Relaxed structures from a DFT study of Cl substituting for Cu at the (112)[1-10] symmetric tilt grain boundary in θ-CuAl2

They can include metastable forms and reference structures, such as a clean host or a free molecule. Learned potentials proposed many of the starting structures, and made any amorphous part.

A periodic cell (Al92ClCu45), relaxed in r2SCAN with the first 26 atoms held:
138
Lattice="8.4873 4.8752 0 0 9.7504 0 0 0 24.1337" pbc="T T T"
Cu 2.206 10.492 0.028
Al 5.259 6.214 0.235
Cu 5.397 8.657 0.212
Al 5.373 11.349 0.301
Al 1.018 3.475 0.866
Al 1.043 8.431 1.056
Cu 7.33 7.245 1.544
Cu 3.241 7.186 1.645
Cu 7.439 12.091 1.563
Cu 3.236 2.311 1.651
Al 3.938 4.649 1.85
Al 6.684 4.675 1.794
Al 3.839 9.618 1.832
Al 6.823 9.653 1.849
Cu 1.075 7.252 22.241
Cu 5.279 7.357 22.188
Al 4.603 9.841 22.171
Cu 5.276 12.266 22.185
Cu 1.073 2.346 22.286
Al 7.438 8.477 22.813
Al 7.352 13.242 23.09
Al 3.236 3.047 23.456
Al 3.141 7.976 23.458
Al 8.261 5.855 23.911
Al 8.46 10.733 23.936
Cu 2.489 5.522 24.067
Al 1.08 1.102 2.399
Al 1.125 5.877 2.382
Al 5.322 7.291 3.084
Al 5.347 12.124 3.068
Cu 7.447 6.037 3.742
Al 2.416 3.529 3.805
Cu 3.223 6.005 3.795
Al 2.439 8.406 3.81
Al 8.251 8.425 3.774
Cu 3.219 10.895 3.819
Cu 7.492 10.928 3.792
Al 8.259 13.327 3.761
Al 5.349 4.732 4.445
Al 5.36 9.611 4.455
Al 1.096 1.214 5.201
Al 1.118 6.086 5.204
Cu 7.472 4.838 5.842
Al 4.007 7.251 5.848
Al 4.009 2.377 5.856
Cu 3.231 4.8 5.868
Al 6.709 7.274 5.853
Cu 3.243 9.697 5.879
Cu 7.487 9.706 5.858
Al 6.708 12.155 5.859
Al 1.112 3.548 6.501
Al 1.107 8.443 6.452
Al 5.364 4.893 7.263
Al 5.377 9.773 7.279
Cu 3.239 3.581 7.937
Al 2.465 6.086 7.918
Al 8.268 6.096 7.933
Cu 3.267 8.476 7.931
Cu 7.506 8.487 7.93
Al 8.283 11.001 7.901
Cu 7.472 13.4 7.94
Al 2.485 10.923 7.964
Al 5.384 7.245 8.549
Al 5.386 12.107 8.594
Al 1.138 8.608 9.162
Al 1.145 3.656 9.277
Al 4.08 4.89 9.811
Al 6.789 9.834 9.84
Al 6.777 4.925 10.005
Al 4.008 9.654 10.037
Cu 3.283 2.337 10.069
Cu 3.208 7.286 10.082
Cu 7.446 7.339 10.168
Cu 7.495 12.242 10.164
Al 1.095 6.066 10.479
Al 1.127 1.246 10.594
Al 5.301 6.848 11.29
Al 5.365 11.647 11.338
Al 0.573 8.655 11.713
Al 0.133 3.83 11.827
Cu 6.14 9.194 12.077
Cu 6.716 13.556 12.245
Al 3.192 8.127 12.415
Al 3.02 2.133 12.496
Cl 3.228 4.791 12.561
Al 7.533 6.166 12.778
Al 7.599 11.142 12.862
Al 5.17 5.016 13.728
Cu 5.294 7.451 13.69
Cu 0.96 2.492 13.751
Cu 1.11 7.462 13.771
Cu 5.297 12.204 13.751
Al 1.401 5.04 13.879
Al 4.534 9.899 13.925
Al 1.79 9.913 13.952
Al 7.336 8.708 14.458
Al 7.443 13.481 14.607
Al 3.187 7.355 15.194
Al 3.133 2.463 15.256
Al 0.203 1.312 15.908
Cu 1 3.726 15.876
Cu 5.225 3.758 15.865
Al 6.019 6.227 15.942
Cu 1.024 8.6 15.919
Cu 5.276 8.608 15.915
Al 6.016 11.082 15.925
Al 0.192 6.225 15.957
Al 3.12 5.032 16.526
Al 3.139 9.87 16.561
Al 7.371 8.538 17.317
Al 7.352 13.415 17.358
Al 1.774 2.478 17.964
Cu 1.009 4.914 17.957
Cu 5.241 4.929 17.983
Al 1.786 7.351 17.976
Al 4.485 7.376 17.98
Cu 1.009 9.793 17.97
Cu 5.244 9.818 18
Al 4.477 12.256 17.974
Al 7.376 6.191 18.613
Al 7.373 11.055 18.619
Al 3.129 4.851 19.376
Al 3.13 9.727 19.388
Cu 1.002 1.24 20.038
Al 0.199 3.614 20.011
Cu 0.996 6.112 20.032
Al 0.211 8.497 20.034
Al 6.035 3.681 20.06
Cu 5.256 6.147 20.06
Al 6.025 8.565 20.073
Cu 5.252 11.014 20.079
Al 3.127 2.505 20.702
Al 3.13 7.386 20.7
Al 7.378 5.936 21.39
Al 7.387 10.927 21.411
Al 1.725 4.746 21.919
Al 1.762 9.657 21.932
Al 4.538 4.928 22.083

A periodic cell (Al92ClCu45), relaxed in r2SCAN with the first 26 atoms held:
138
Lattice="8.4873 4.8752 0 0 9.7504 0 0 0 24.1337" pbc="T T T"
Cu 2.206 10.492 0.028
Al 5.259 6.214 0.235
Cu 5.397 8.657 0.212
Al 5.373 11.349 0.301
Al 1.018 3.475 0.866
Al 1.043 8.431 1.056
Cu 7.33 7.245 1.544
Cu 3.241 7.186 1.645
Cu 7.439 12.091 1.563
Cu 3.236 2.311 1.651
Al 3.938 4.649 1.85
Al 6.684 4.675 1.794
Al 3.839 9.618 1.832
Al 6.823 9.653 1.849
Cu 1.075 7.252 22.241
Cu 5.279 7.357 22.188
Al 4.603 9.841 22.171
Cu 5.276 12.266 22.185
Cu 1.073 2.346 22.286
Al 7.438 8.477 22.813
Al 7.352 13.242 23.09
Al 3.236 3.047 23.456
Al 3.141 7.976 23.458
Al 8.261 5.855 23.911
Al 8.46 10.733 23.936
Cu 2.489 5.522 24.067
Al 1.089 1.107 2.4
Al 1.131 5.881 2.389
Al 5.322 7.294 3.077
Al 5.348 12.135 3.075
Cu 7.455 6.043 3.728
Al 2.431 3.54 3.822
Cu 3.229 6.004 3.806
Al 2.442 8.409 3.82
Al 8.258 8.428 3.771
Cu 3.23 10.903 3.826
Cu 7.492 10.935 3.787
Al 8.262 13.33 3.757
Al 5.35 4.74 4.464
Al 5.358 9.614 4.452
Al 1.106 1.224 5.193
Al 1.123 6.094 5.213
Cu 7.483 4.829 5.815
Al 6.7 7.281 5.831
Cu 7.479 9.721 5.847
Al 4.006 2.388 5.909
Cu 3.239 4.798 5.902
Al 3.996 7.25 5.875
Cu 3.245 9.703 5.875
Al 6.716 12.16 5.866
Al 1.133 3.575 6.493
Al 1.109 8.447 6.506
Al 5.378 4.906 7.288
Al 5.369 9.791 7.291
Al 8.325 6.147 7.773
Al 2.488 6.067 7.948
Cu 3.216 8.486 7.931
Cu 7.501 8.508 7.909
Al 8.304 11.004 7.907
Cu 7.491 13.415 7.947
Al 2.499 10.948 7.978
Cu 3.279 3.639 8.062
Al 5.382 7.276 8.559
Al 5.387 12.109 8.655
Al 1.075 3.462 9.235
Al 1.154 8.608 9.351
Al 7.299 5.034 9.933
Al 4.04 9.689 9.918
Al 6.808 9.832 9.857
Cu 3.171 7.28 10.085
Cu 7.51 12.192 10.118
Cu 3.233 2.287 10.166
Cu 7.459 7.429 10.209
Al 3.111 4.798 10.342
Al 1.157 1.253 11.109
Cl 5.389 4.737 11.053
Al 1.032 6.355 11.139
Al 5.255 7.121 11.296
Al 5.373 11.498 11.441
Al 0.257 3.907 11.813
Al 8.384 13.608 12.026
Al 2.784 8.662 12.08
Cu 6.309 9.142 12.178
Al 3.131 3.03 12.495
Cu 3.157 6.304 12.53
Al 7.449 6.235 13.099
Al 7.415 11.11 13.242
Cu 1.094 7.393 13.649
Cu 1.043 2.547 13.696
Cu 5.273 7.35 13.702
Al 4.525 9.87 13.85
Cu 5.229 12.281 13.784
Al 1.684 4.975 13.927
Al 4.502 4.965 14.037
Al 1.779 9.997 13.985
Al 7.365 8.662 14.512
Al 7.332 13.603 14.543
Al 3.147 7.338 15.107
Al 3.13 2.458 15.258
Cu 1.001 8.567 15.844
Al 0.2 1.316 15.904
Cu 0.992 3.708 15.903
Al 0.209 6.185 15.889
Al 6.038 6.198 15.933
Cu 5.227 8.571 15.875
Al 6.009 11.041 15.895
Cu 5.255 3.701 15.955
Al 3.129 5.029 16.566
Al 3.124 9.833 16.554
Al 7.353 8.53 17.309
Al 7.383 13.388 17.327
Al 1.771 7.344 17.949
Cu 1.008 9.772 17.939
Al 1.78 2.461 17.962
Cu 1.009 4.909 17.957
Cu 5.25 4.921 18.007
Al 4.479 7.361 17.987
Cu 5.241 9.795 17.975
Al 4.482 12.231 18.005
Al 7.376 6.18 18.61
Al 7.37 11.044 18.608
Al 3.132 4.847 19.392
Al 3.125 9.719 19.37
Cu 1 1.227 20.029
Al 0.197 3.605 20.007
Cu 0.998 6.107 20.025
Al 0.215 8.49 20.017
Al 6.041 3.669 20.069
Cu 5.258 6.144 20.069
Al 6.021 8.556 20.068
Cu 5.256 10.998 20.077
Al 3.126 2.494 20.697
Al 3.131 7.382 20.693
Al 7.378 5.937 21.391
Al 7.391 10.926 21.408
Al 1.719 4.744 21.921
Al 1.754 9.655 21.931
Al 4.537 4.926 22.087

A periodic cell (Al92ClCu45), relaxed in r2SCAN with the first 26 atoms held:
138
Lattice="8.4873 4.8752 0 0 9.7504 0 0 0 24.1337" pbc="T T T"
Cu 2.206 10.492 0.028
Al 5.259 6.214 0.235
Cu 5.397 8.657 0.212
Al 5.373 11.349 0.301
Al 1.018 3.475 0.866
Al 1.043 8.431 1.056
Cu 7.33 7.245 1.544
Cu 3.241 7.186 1.645
Cu 7.439 12.091 1.563
Cu 3.236 2.311 1.651
Al 3.938 4.649 1.85
Al 6.684 4.675 1.794
Al 3.839 9.618 1.832
Al 6.823 9.653 1.849
Cu 1.075 7.252 22.241
Cu 5.279 7.357 22.188
Al 4.603 9.841 22.171
Cu 5.276 12.266 22.185
Cu 1.073 2.346 22.286
Al 7.438 8.477 22.813
Al 7.352 13.242 23.09
Al 3.236 3.047 23.456
Al 3.141 7.976 23.458
Al 8.261 5.855 23.911
Al 8.46 10.733 23.936
Cu 2.489 5.522 24.067
Al 1.083 1.107 2.403
Al 1.13 5.878 2.385
Al 5.322 7.301 3.083
Al 5.343 12.127 3.064
Cu 7.445 6.045 3.735
Al 2.415 3.54 3.812
Cu 3.231 6.014 3.803
Al 2.443 8.413 3.816
Al 8.25 8.426 3.777
Cu 3.213 10.897 3.822
Cu 7.489 10.931 3.782
Al 8.254 13.33 3.755
Al 5.346 4.737 4.446
Al 5.34 9.616 4.463
Al 1.091 1.23 5.208
Al 1.112 6.088 5.197
Cu 7.464 4.849 5.824
Cu 7.464 9.694 5.833
Al 6.681 12.153 5.83
Al 3.981 2.389 5.87
Cu 3.23 4.823 5.874
Al 3.985 7.264 5.903
Al 6.702 7.276 5.865
Cu 3.224 9.686 5.894
Al 1.113 8.449 6.449
Al 1.085 3.572 6.517
Al 5.348 4.927 7.286
Al 5.354 9.775 7.287
Al 8.295 10.994 7.799
Cu 3.189 3.634 7.948
Al 8.267 6.114 7.919
Al 2.461 10.967 7.915
Cu 7.468 13.374 7.887
Al 2.494 6.074 7.966
Cu 3.256 8.511 8.04
Cu 7.456 8.529 7.96
Al 5.347 12.158 8.527
Al 5.36 7.227 8.674
Al 1.053 8.252 9.14
Al 1.106 3.72 9.348
Al 6.739 4.908 9.843
Al 7.191 9.868 9.947
Al 3.938 4.78 10.022
Cu 3.148 2.416 10.081
Cu 7.494 7.285 10.123
Cu 3.222 7.19 10.168
Cu 7.48 12.286 10.208
Al 2.965 9.703 10.266
Al 1.054 6.062 10.957
Cl 5.237 9.709 11.091
Al 1.085 1.576 11.241
Al 5.299 12.046 11.253
Al 5.446 6.605 11.449
Al 0.432 8.8 11.726
Al 8.275 8.695 12.037
Cu 6.513 4.202 12.216
Cu 3.171 5.796 12.23
Al 3.092 3.239 12.394
Al 3.161 8.204 12.494
Al 7.453 11.145 13.053
Al 7.412 6.221 13.329
Cu 1.065 2.526 13.676
Cu 1.111 7.385 13.655
Cu 5.275 12.26 13.694
Cu 5.232 7.429 13.785
Al 1.655 4.982 13.907
Al 4.687 4.962 13.921
Al 1.766 9.939 13.903
Al 4.466 9.943 14.039
Al 7.417 13.501 14.545
Al 7.338 8.777 14.57
Al 3.161 2.489 15.162
Al 3.15 7.296 15.252
Al 0.226 1.296 15.898
Cu 1.012 3.686 15.883
Cu 5.274 3.687 15.916
Al 0.25 6.188 15.874
Al 6.03 6.195 15.939
Cu 1.033 8.581 15.863
Cu 5.258 8.599 15.947
Al 6.079 11.075 15.931
Al 3.145 4.967 16.557
Al 3.143 9.885 16.565
Al 7.385 8.519 17.34
Al 7.39 13.398 17.327
Cu 1.026 9.779 17.943
Al 1.8 2.463 17.961
Cu 1.024 4.9 17.952
Cu 5.257 4.918 17.988
Al 1.785 7.338 17.955
Al 4.493 7.364 18.008
Cu 5.265 9.808 18.017
Al 4.497 12.238 17.998
Al 7.385 6.172 18.608
Al 7.393 11.05 18.621
Al 3.144 4.843 19.386
Al 3.139 9.724 19.386
Cu 1.009 1.228 20.028
Al 0.21 3.606 20.008
Cu 1.011 6.105 20.026
Al 0.224 8.489 20.015
Al 6.046 3.676 20.065
Cu 5.267 6.14 20.068
Al 6.039 8.555 20.085
Cu 5.268 11.01 20.088
Al 3.133 2.494 20.701
Al 3.135 7.381 20.695
Al 7.386 5.936 21.387
Al 7.397 10.925 21.413
Al 1.728 4.745 21.919
Al 1.754 9.653 21.934
Al 4.548 4.925 22.088

A periodic cell (Al92ClCu45), relaxed in r2SCAN with the first 26 atoms held:
138
Lattice="8.4873 4.8752 0 0 9.7504 0 0 0 24.1337" pbc="T T T"
Cu 2.206 10.492 0.028
Al 5.259 6.214 0.235
Cu 5.397 8.657 0.212
Al 5.373 11.349 0.301
Al 1.018 3.475 0.866
Al 1.043 8.431 1.056
Cu 7.33 7.245 1.544
Cu 3.241 7.186 1.645
Cu 7.439 12.091 1.563
Cu 3.236 2.311 1.651
Al 3.938 4.649 1.85
Al 6.684 4.675 1.794
Al 3.839 9.618 1.832
Al 6.823 9.653 1.849
Cu 1.075 7.252 22.241
Cu 5.279 7.357 22.188
Al 4.603 9.841 22.171
Cu 5.276 12.266 22.185
Cu 1.073 2.346 22.286
Al 7.438 8.477 22.813
Al 7.352 13.242 23.09
Al 3.236 3.047 23.456
Al 3.141 7.976 23.458
Al 8.261 5.855 23.911
Al 8.46 10.733 23.936
Cu 2.489 5.522 24.067
Al 1.089 1.103 2.4
Al 1.136 5.881 2.383
Al 5.322 7.3 3.082
Al 5.34 12.115 3.064
Cu 7.449 6.044 3.712
Al 8.268 13.327 3.74
Al 2.416 3.529 3.819
Cu 3.228 6 3.814
Al 2.448 8.402 3.829
Al 8.255 8.429 3.768
Cu 3.216 10.889 3.834
Cu 7.494 10.933 3.776
Al 5.337 4.722 4.414
Al 5.346 9.62 4.453
Al 1.093 1.212 5.189
Al 1.112 6.102 5.208
Cu 7.459 4.819 5.775
Al 6.69 7.291 5.813
Cu 7.464 9.73 5.827
Al 6.681 12.171 5.826
Al 3.979 2.372 5.909
Cu 3.202 4.788 5.897
Al 4 7.24 5.901
Cu 3.242 9.688 5.907
Al 1.069 3.538 6.517
Al 1.121 8.45 6.517
Al 5.334 4.922 7.186
Al 5.37 9.775 7.3
Al 8.245 6.116 7.764
Al 8.275 11.067 7.845
Al 2.461 6.117 7.945
Cu 7.466 8.529 7.916
Cu 7.5 13.445 7.915
Cu 3.186 3.608 8.008
Cu 3.252 8.478 7.997
Al 2.452 10.93 7.998
Al 5.422 7.255 8.637
Al 5.39 12.12 8.583
Al 1.046 4.092 9.234
Al 1.144 8.702 9.358
Al 6.383 4.872 9.71
Al 6.88 9.906 9.882
Al 4.065 9.712 10
Cu 3.353 2.386 10.112
Cu 3.201 7.272 10.127
Cu 7.485 12.357 10.145
Al 3.62 4.837 10.167
Cl 0.084 2.083 10.488
Al 0.988 6.184 11.024
Al 5.373 6.694 11.373
Al 1.882 10.728 11.441
Al 5.408 11.717 11.379
Al 0.16 8.759 11.905
Cu 5.806 9.193 11.919
Al 8.246 8.758 12
Cu 6.27 4.334 12.106
Al 3.233 8.461 12.303
Al 3.176 3.31 12.4
Cu 3.121 6.037 12.362
Al 7.398 11.078 13.188
Al 7.377 6.172 13.425
Cu 1.137 7.368 13.639
Cu 1.056 2.516 13.66
Cu 5.219 7.494 13.711
Cu 5.255 12.376 13.728
Al 1.573 4.948 13.852
Al 4.617 5.048 13.983
Al 1.804 9.918 13.992
Al 4.551 10.019 13.958
Al 7.402 13.469 14.533
Al 7.357 8.731 14.581
Al 3.157 2.512 15.19
Al 3.16 7.346 15.174
Al 0.24 1.322 15.918
Cu 1.034 3.709 15.892
Cu 5.272 3.742 15.943
Al 0.27 6.188 15.884
Al 6.036 6.252 15.947
Cu 1.033 8.574 15.867
Cu 5.249 8.641 15.919
Al 6.077 11.108 15.932
Al 3.148 5.031 16.558
Al 3.147 9.897 16.573
Al 7.382 8.545 17.341
Al 7.394 13.405 17.327
Cu 1.022 9.79 17.946
Al 1.804 2.478 17.974
Cu 1.028 4.914 17.961
Cu 5.262 4.946 17.999
Al 1.786 7.352 17.965
Al 4.479 7.394 17.995
Cu 5.265 9.828 18.008
Al 4.496 12.259 17.994
Al 7.394 6.191 18.612
Al 7.393 11.066 18.623
Al 3.146 4.858 19.395
Al 3.138 9.732 19.389
Cu 1.009 1.239 20.031
Al 0.207 3.616 20.012
Cu 1.01 6.117 20.03
Al 0.221 8.5 20.019
Al 6.047 3.686 20.07
Cu 5.27 6.156 20.064
Al 6.037 8.57 20.083
Cu 5.267 11.019 20.085
Al 3.131 2.504 20.701
Al 3.136 7.393 20.698
Al 7.386 5.926 21.39
Al 7.4 10.92 21.414
Al 1.729 4.749 21.92
Al 1.761 9.656 21.929
Al 4.541 4.929 22.083

A periodic cell (Al92ClCu45), relaxed in r2SCAN with the first 26 atoms held:
138
Lattice="8.4873 4.8752 0 0 9.7504 0 0 0 24.1337" pbc="T T T"
Cu 2.206 10.492 0.028
Al 5.259 6.214 0.235
Cu 5.397 8.657 0.212
Al 5.373 11.349 0.301
Al 1.018 3.475 0.866
Al 1.043 8.431 1.056
Cu 7.33 7.245 1.544
Cu 3.241 7.186 1.645
Cu 7.439 12.091 1.563
Cu 3.236 2.311 1.651
Al 3.938 4.649 1.85
Al 6.684 4.675 1.794
Al 3.839 9.618 1.832
Al 6.823 9.653 1.849
Cu 1.075 7.252 22.241
Cu 5.279 7.357 22.188
Al 4.603 9.841 22.171
Cu 5.276 12.266 22.185
Cu 1.073 2.346 22.286
Al 7.438 8.477 22.813
Al 7.352 13.242 23.09
Al 3.236 3.047 23.456
Al 3.141 7.976 23.458
Al 8.261 5.855 23.911
Al 8.46 10.733 23.936
Cu 2.489 5.522 24.067
Al 1.089 1.101 2.401
Al 1.124 5.88 2.385
Al 5.322 7.29 3.072
Al 5.339 12.133 3.07
Cu 7.456 6.044 3.734
Al 2.413 3.538 3.801
Cu 3.223 6.005 3.798
Al 2.437 8.406 3.809
Al 8.251 8.434 3.771
Cu 3.217 10.897 3.819
Cu 7.476 10.942 3.789
Al 8.26 13.332 3.76
Al 5.344 4.748 4.434
Al 5.341 9.607 4.445
Al 1.097 1.224 5.2
Al 1.106 6.107 5.194
Cu 7.469 4.853 5.817
Al 6.683 7.287 5.828
Cu 7.451 9.723 5.832
Al 6.665 12.176 5.846
Al 3.989 2.393 5.869
Cu 3.21 4.812 5.876
Al 3.986 7.255 5.879
Cu 3.237 9.665 5.864
Al 1.085 3.571 6.491
Al 1.105 8.452 6.525
Al 5.329 4.868 7.24
Al 5.319 9.817 7.308
Al 2.443 10.957 7.838
Al 8.288 11.05 7.83
Al 2.455 6.104 7.924
Al 8.291 6.176 7.89
Cu 7.426 8.546 7.903
Cu 7.494 13.434 7.901
Cu 3.174 3.574 7.985
Cu 3.203 8.535 8.016
Al 5.329 7.18 8.532
Al 5.342 12.186 8.602
Al 1.064 3.992 9.252
Al 1.067 8.731 9.401
Al 6.771 5.025 9.82
Al 3.923 4.804 9.902
Al 6.987 9.929 9.886
Cu 7.449 12.316 10.046
Cu 3.126 7.242 10.125
Cu 7.424 7.453 10.092
Al 4.331 9.357 10.069
Cl 2.874 11.204 10.799
Al 0.979 6.339 11.095
Al 0.587 1.233 11.299
Al 5.377 6.755 11.358
Al 5.601 11.507 11.474
Cu 5.495 4.186 11.743
Al 0.141 3.889 11.844
Cu 6.099 9.096 12.035
Cu 3.22 5.689 12.099
Al 8.113 13.521 12.054
Al 3.191 3.235 12.444
Al 3.155 8.165 12.414
Al 7.295 6.06 13.41
Al 7.439 10.956 13.375
Cu 1.021 2.478 13.634
Cu 1.034 7.402 13.67
Cu 5.227 7.423 13.749
Cu 5.26 12.322 13.737
Al 1.691 4.997 13.903
Al 1.747 9.873 13.876
Al 4.524 9.931 13.908
Al 4.537 5.036 14.05
Al 7.369 8.575 14.532
Al 7.368 13.457 14.663
Al 3.13 2.469 15.149
Al 3.14 7.334 15.219
Al 0.257 1.283 15.889
Cu 1.022 3.677 15.871
Al 0.246 6.165 15.898
Cu 1.036 8.568 15.89
Cu 5.247 8.607 15.925
Al 6.026 11.056 15.923
Cu 5.251 3.694 15.957
Al 6.049 6.208 15.967
Al 3.128 4.992 16.561
Al 3.132 9.885 16.552
Al 7.378 8.523 17.322
Al 7.382 13.392 17.384
Cu 1.016 4.896 17.949
Al 1.785 2.46 17.959
Cu 5.247 4.928 18.005
Al 1.781 7.341 17.971
Al 4.479 7.371 18.001
Cu 1.018 9.779 17.961
Cu 5.249 9.805 18.002
Al 4.469 12.237 18.003
Al 7.383 6.186 18.619
Al 7.385 11.036 18.619
Al 3.135 4.846 19.396
Al 3.131 9.727 19.383
Cu 1.004 1.238 20.036
Al 0.201 3.608 20.006
Cu 1.004 6.105 20.027
Al 0.22 8.493 20.032
Al 6.043 3.678 20.074
Cu 5.261 6.146 20.073
Al 6.03 8.56 20.078
Cu 5.262 11.009 20.08
Al 3.13 2.495 20.706
Al 3.13 7.384 20.695
Al 7.382 5.935 21.393
Al 7.394 10.926 21.412
Al 1.723 4.745 21.92
Al 1.768 9.657 21.928
Al 4.532 4.927 22.086

A periodic cell (Al92ClCu45), relaxed in r2SCAN with the first 26 atoms held:
138
Lattice="8.4873 4.8752 0 0 9.7504 0 0 0 24.1337" pbc="T T T"
Cu 2.206 10.492 0.028
Al 5.259 6.214 0.235
Cu 5.397 8.657 0.212
Al 5.373 11.349 0.301
Al 1.018 3.475 0.866
Al 1.043 8.431 1.056
Cu 7.33 7.245 1.544
Cu 3.241 7.186 1.645
Cu 7.439 12.091 1.563
Cu 3.236 2.311 1.651
Al 3.938 4.649 1.85
Al 6.684 4.675 1.794
Al 3.839 9.618 1.832
Al 6.823 9.653 1.849
Cu 1.075 7.252 22.241
Cu 5.279 7.357 22.188
Al 4.603 9.841 22.171
Cu 5.276 12.266 22.185
Cu 1.073 2.346 22.286
Al 7.438 8.477 22.813
Al 7.352 13.242 23.09
Al 3.236 3.047 23.456
Al 3.141 7.976 23.458
Al 8.261 5.855 23.911
Al 8.46 10.733 23.936
Cu 2.489 5.522 24.067
Al 1.085 1.102 2.396
Al 1.129 5.878 2.387
Al 5.327 7.299 3.08
Al 5.347 12.13 3.068
Cu 7.455 6.045 3.734
Al 2.424 3.542 3.81
Cu 3.23 6.015 3.794
Al 2.438 8.41 3.811
Al 8.253 8.432 3.775
Cu 3.22 10.901 3.818
Cu 7.492 10.935 3.787
Al 8.256 13.33 3.755
Al 5.357 4.742 4.444
Al 5.357 9.62 4.451
Al 1.098 1.226 5.191
Al 1.116 6.102 5.203
Cu 7.484 4.837 5.828
Al 6.705 7.29 5.839
Al 4.027 2.4 5.851
Cu 3.244 4.83 5.869
Al 4.016 7.26 5.867
Cu 3.233 9.695 5.869
Cu 7.473 9.723 5.851
Al 6.713 12.16 5.862
Al 1.106 3.582 6.46
Al 1.108 8.43 6.487
Al 5.383 4.919 7.274
Al 5.356 9.789 7.287
Al 8.26 6.141 7.848
Cu 3.257 3.644 7.937
Al 2.464 6.092 7.938
Cu 3.249 8.49 7.936
Cu 7.475 8.535 7.932
Al 2.488 10.98 7.89
Cu 7.488 13.388 7.938
Al 8.218 10.985 7.953
Al 5.401 7.247 8.611
Al 5.371 12.123 8.58
Al 1.13 3.82 9.19
Al 1.131 8.465 9.247
Al 6.889 4.954 9.904
Al 4.038 4.842 9.993
Al 3.878 9.756 9.97
Al 6.696 9.774 9.983
Cu 3.215 2.454 10.073
Cu 3.322 7.26 10.066
Cu 7.509 7.407 10.141
Cu 7.415 12.172 10.188
Al 1.117 1.184 10.264
Al 1.165 6.164 10.676
Al 5.251 11.617 11.343
Al 5.447 6.682 11.382
Al 0.571 3.829 11.726
Al 0.255 8.655 11.789
Cu 6.328 4.17 12.147
Al 3.159 8.421 12.223
Al 3.317 3.485 12.295
Cu 3.206 6.026 12.289
Cu 6.724 8.633 12.278
Cl 1.028 1.367 12.807
Al 7.544 11.037 12.787
Al 7.209 6.149 13.501
Cu 1.2 7.363 13.617
Al 4.923 9.901 13.625
Cu 5.123 7.425 13.742
Cu 5.226 12.294 13.697
Al 1.736 4.893 13.91
Al 4.634 4.997 13.999
Al 2.277 9.767 14.239
Al 7.426 13.339 14.462
Al 7.406 8.75 14.606
Al 3.169 2.508 15.2
Al 3.138 7.255 15.295
Al 0.262 6.148 15.844
Cu 1.022 3.645 15.862
Cu 5.305 3.685 15.925
Cu 0.999 8.562 15.859
Cu 5.203 8.65 15.886
Al 6.054 11.051 15.875
Al 0.207 1.29 15.964
Al 5.969 6.244 15.997
Al 3.137 4.933 16.586
Al 3.138 9.883 16.718
Al 7.359 8.522 17.337
Al 7.38 13.371 17.314
Al 1.777 2.453 17.977
Cu 1.007 4.886 17.956
Cu 5.246 4.908 18.003
Al 1.759 7.324 17.967
Al 4.452 7.381 18.011
Cu 1 9.751 17.981
Cu 5.265 9.801 18.013
Al 4.481 12.231 17.974
Al 7.384 6.16 18.601
Al 7.385 11.045 18.616
Al 3.133 4.848 19.397
Al 3.13 9.71 19.448
Cu 0.994 1.226 20.049
Al 0.206 3.602 20.021
Cu 1.001 6.097 20.028
Al 0.212 8.482 20.035
Al 6.043 3.671 20.066
Cu 5.267 6.142 20.059
Al 6.036 8.558 20.081
Cu 5.256 11.012 20.077
Al 3.124 2.498 20.701
Al 3.132 7.367 20.714
Al 7.376 5.925 21.395
Al 7.394 10.926 21.411
Al 1.724 4.747 21.923
Al 1.745 9.647 21.946
Al 4.543 4.925 22.083
